Relaxed structures: P63/mmc Sr(0001) on P-3m1 Li2CeN2(0001)

3 cells of Sr(0001) on 4 of Li2CeN2(0001), with [01-10] along [11-20]; the film is strained by −3.6% and −3.6% in the plane and +0.2% along its normal. The learned potential PET-MAD placed the film on the substrate, for up to three pairs of terminations. DFT then relaxed up to 6 Å on each side of the interface, with the rest of the substrate held and the rest of the film rigid, and the same atoms of each slab alone.

The interface (Ce20Li40N40Sr12), relaxed in r2SCAN+rVV10:
112
Lattice="7.1386 0 0 -3.5693 6.1822 0 0 0 53.76" pbc="T T F"
Li 1.791 1.033 7.182
Li 5.361 1.033 7.182
Li 0.007 4.124 7.182
Li 3.576 4.124 7.182
N 0.003 2.059 8.047
N 3.573 2.059 8.047
N -1.781 5.15 8.047
N 1.788 5.15 8.047
Ce 0.008 0.004 9.299
Ce 3.577 0.004 9.299
Ce -1.777 3.096 9.299
Ce 1.792 3.096 9.299
N 1.789 1.028 10.518
N 5.358 1.028 10.518
N 0.004 4.119 10.518
N 3.574 4.119 10.518
Li 0 2.059 11.436
Li 3.569 2.059 11.436
Li -1.785 5.151 11.436
Li 1.784 5.151 11.436
Li 1.785 1.03 12.518
Li 5.354 1.03 12.518
Li 0 4.122 12.518
Li 3.569 4.122 12.518
N 0 2.061 13.427
N 3.569 2.061 13.427
N -1.785 5.152 13.427
N 1.785 5.152 13.427
Ce 0 0 14.662
Ce 3.569 0 14.662
Ce -1.785 3.091 14.662
Ce 1.785 3.091 14.662
N 1.785 1.03 15.896
N 5.354 1.03 15.896
N 0 4.122 15.896
N 3.569 4.122 15.896
Li 0 2.061 16.805
Li 3.569 2.061 16.805
Li -1.785 5.152 16.805
Li 1.785 5.152 16.805
Li 1.785 1.03 17.947
Li 5.354 1.03 17.947
Li 0 4.122 17.947
Li 3.569 4.122 17.947
N 0 2.061 18.855
N 3.569 2.061 18.855
N -1.785 5.152 18.855
N 1.785 5.152 18.855
Ce 0 0 20.09
Ce 3.569 0 20.09
Ce -1.785 3.091 20.09
Ce 1.785 3.091 20.09
N 1.785 1.03 21.325
N 5.354 1.03 21.325
N 0 4.122 21.325
N 3.569 4.122 21.325
Li 0 2.061 22.234
Li 3.569 2.061 22.234
Li -1.785 5.152 22.234
Li 1.785 5.152 22.234
Li 1.785 1.03 23.375
Li 5.354 1.03 23.375
Li 0 4.122 23.375
Li 3.569 4.122 23.375
N 0 2.061 24.284
N 3.569 2.061 24.284
N -1.785 5.152 24.284
N 1.785 5.152 24.284
Ce 0 0 25.518
Ce 3.569 0 25.518
Ce -1.785 3.091 25.518
Ce 1.785 3.091 25.518
N 1.785 1.03 26.753
N 5.354 1.03 26.753
N 0 4.122 26.753
N 3.569 4.122 26.753
Li 0 2.061 27.662
Li 3.569 2.061 27.662
Li -1.785 5.152 27.662
Li 1.785 5.152 27.662
Li 1.786 1.026 28.787
Li 5.356 1.034 28.788
Li -0.002 4.122 28.79
Li 3.566 4.122 28.788
N -0.002 2.059 29.697
N 3.569 2.06 29.695
N -1.787 5.153 29.697
N 1.786 5.152 29.697
Ce 3.581 0.002 30.93
Ce 7.138 -0.001 30.93
Ce 1.779 3.078 30.929
Ce 5.345 3.101 30.931
N 1.779 1.039 32.17
N 5.347 1.022 32.17
N -0.001 4.121 32.154
N 3.577 4.12 32.17
Li -0.104 2.059 33.041
Li 1.837 5.059 33.04
Li -1.735 5.244 33.041
Li 3.565 2.059 33.088
Sr 4.743 0.036 36.122
Sr 1.228 2.039 36.127
Sr 4.721 4.082 36.122
Sr 5.943 2.054 39.61
Sr 2.373 4.116 39.61
Sr -1.195 6.175 39.611
Sr 4.763 0.011 43.188
Sr 1.194 2.072 43.188
Sr -2.376 4.132 43.188
Sr 2.386 0.014 46.662
Sr -1.183 2.075 46.662
Sr 2.386 4.136 46.662

The strained slab of P63/mmc Sr(0001) alone (Sr12), relaxed in r2SCAN+rVV10:
12
Lattice="7.1386 0 0 -3.5693 6.1822 0 0 0 24" pbc="T T F"
Sr 1.187 2.057 6.762
Sr 4.756 4.118 6.762
Sr 1.187 6.178 6.762
Sr 5.941 2.048 10.235
Sr 2.372 4.108 10.235
Sr -1.197 6.169 10.235
Sr 1.181 2.05 13.764
Sr 4.75 4.11 13.764
Sr 1.181 6.171 13.764
Sr 5.943 2.053 17.238
Sr 2.373 4.113 17.238
Sr -1.196 6.174 17.238
